Relaxed structures: Fm-3m CaS(100) on I4/mmm La2O2Te(102)

4 cells of CaS(100) on 1 of La2O2Te(102), with [011] along [010]; the film is strained by +2.3% and −3.9% in the plane and +0.4% along its normal. The learned potential PET-MAD placed the film on the substrate, for up to three pairs of terminations. DFT then relaxed up to 6 Å on each side of the interface, with the rest of the substrate held and the rest of the film rigid, and the same atoms of each slab alone.

The interface (28 Ca, 22 La, 22 O, 28 S and 11 Te atoms), relaxed in r2SCAN+rVV10:
111
Lattice="4.113 0 0 0 15.4434 0 0 0 51.2" pbc="T T F"
La 2.054 13.472 6.755
O 4.111 14.414 7.138
Te 0 10.816 7.207
O 0.002 6.955 7.334
La 2.054 7.932 7.855
La 4.112 4.862 8.434
Te 2.05 2.111 8.936
O 2.056 5.897 8.993
O 2.056 13.667 8.971
La 4.112 14.738 9.513
La 2.055 11.543 10.093
O 0.001 4.895 10.734
Te 4.112 8.727 10.679
O 4.112 12.62 10.694
La 2.055 5.892 11.395
La 4.111 2.753 11.796
O 2.057 3.807 12.432
O 2.057 11.529 12.432
Te 2.057 15.39 12.432
La 0 12.54 13.069
La 2.057 9.422 13.536
O 0 2.712 14.172
Te 0 6.572 14.172
O 0 10.433 14.172
La 2.057 3.723 14.809
La 0 0.605 15.276
O 2.057 1.616 15.913
O 2.057 9.338 15.913
Te 2.057 13.199 15.913
La 0 10.35 16.55
La 2.057 7.231 17.017
O 0 0.521 17.654
Te 0 4.382 17.654
O 0 8.242 17.654
La 2.057 1.532 18.29
La 0 13.857 18.757
O 2.057 7.147 19.394
Te 2.057 11.008 19.394
O 2.057 14.869 19.394
La 0 8.177 20.041
La 2.057 5.055 20.543
O 0 13.767 21.11
Te 0 2.288 21.18
O 0 6.06 21.193
La 2.057 14.837 21.707
La 0 11.622 22.263
O 2.057 12.668 22.735
Te 2.057 8.813 22.936
O 2.057 5.033 23.003
La 0 6.111 23.524
La 2.057 3.011 24.199
Te 0 0.153 24.39
O 0 4.064 24.847
O 0 11.978 24.785
La 2.057 12.898 24.997
S 2.057 6.473 27.032
Ca 0.001 4.47 27.129
S 2.057 2.535 27.287
Ca 0.001 8.412 27.254
Ca 0.001 0.599 27.425
S 2.057 10.337 27.387
Ca 0.001 12.122 27.647
S 2.057 14.089 27.641
S 0.001 4.505 30.136
Ca 2.057 6.401 30.089
S 0.001 8.328 30.137
Ca 2.057 2.586 30.17
Ca 2.057 10.244 30.244
S 0.001 0.649 30.257
S 0.001 12.184 30.339
Ca 2.057 14.159 30.338
Ca 0.001 0.625 33.072
S 2.057 2.555 33.072
Ca 0.001 4.486 33.072
S 2.057 6.416 33.072
Ca 0.001 8.346 33.072
S 2.057 10.277 33.072
Ca 0.001 12.207 33.072
S 2.057 14.138 33.072
S 0.001 0.625 35.927
Ca 2.057 2.555 35.927
S 0.001 4.486 35.927
Ca 2.057 6.416 35.927
S 0.001 8.346 35.927
Ca 2.057 10.277 35.927
S 0.001 12.207 35.927
Ca 2.057 14.138 35.927
Ca 0.001 0.625 38.782
S 2.057 2.555 38.782
Ca 0.001 4.486 38.782
S 2.057 6.416 38.782
Ca 0.001 8.346 38.782
S 2.057 10.277 38.782
Ca 0.001 12.207 38.782
S 2.057 14.138 38.782
S 0 0.625 41.608
Ca 2.058 2.555 41.644
S 0 4.486 41.608
Ca 2.058 6.416 41.644
S 0 8.347 41.608
Ca 2.058 10.277 41.644
S 0 12.208 41.608
Ca 2.058 14.138 41.644
Ca 0.002 0.623 44.408
Ca 0.002 4.484 44.408
Ca 0.002 8.345 44.408
Ca 0.002 12.206 44.408
S 2.059 2.554 44.49
S 2.059 6.415 44.49
S 2.059 10.276 44.49
S 2.059 14.137 44.49

The strained slab of Fm-3m CaS(100) alone (28 Ca and 28 S atoms), relaxed in r2SCAN+rVV10:
56
Lattice="4.113 0 0 0 15.4434 0 0 0 30.24" pbc="T T F"
Ca 0.002 0.63 6.649
S 2.058 2.56 6.555
Ca 0.002 4.491 6.649
S 2.058 6.421 6.555
Ca 0.002 8.351 6.649
S 2.058 10.282 6.555
Ca 0.002 12.212 6.65
S 2.058 14.143 6.555
S 0.001 0.63 9.433
Ca 2.058 2.561 9.41
S 0.001 4.491 9.433
Ca 2.058 6.422 9.41
S 0.001 8.352 9.433
Ca 2.058 10.282 9.41
S 0.002 12.213 9.433
Ca 2.058 14.143 9.41
Ca 0.001 0.631 12.266
S 2.058 2.562 12.266
Ca 0.001 4.492 12.266
S 2.058 6.422 12.266
Ca 0.001 8.353 12.266
S 2.058 10.283 12.266
Ca 0.001 12.214 12.266
S 2.058 14.144 12.266
S 0.001 0.631 15.121
Ca 2.058 2.562 15.121
S 0.001 4.492 15.121
Ca 2.058 6.422 15.121
S 0.001 8.353 15.121
Ca 2.058 10.283 15.121
S 0.001 12.214 15.121
Ca 2.058 14.144 15.121
Ca 0.001 0.631 17.976
S 2.058 2.562 17.976
Ca 0.001 4.492 17.976
S 2.058 6.422 17.976
Ca 0.001 8.353 17.976
S 2.058 10.283 17.976
Ca 0.001 12.214 17.976
S 2.058 14.144 17.976
S 0.001 0.631 20.802
Ca 2.058 2.561 20.838
S 0.001 4.492 20.802
Ca 2.058 6.422 20.838
S 0.001 8.353 20.802
Ca 2.058 10.283 20.838
S 0.001 12.214 20.802
Ca 2.058 14.144 20.838
Ca 0.003 0.629 23.601
Ca 0.003 4.49 23.601
Ca 0.003 8.351 23.601
Ca 0.003 12.212 23.601
S 2.06 2.561 23.684
S 2.06 6.421 23.684
S 2.06 10.282 23.684
S 2.06 14.143 23.684
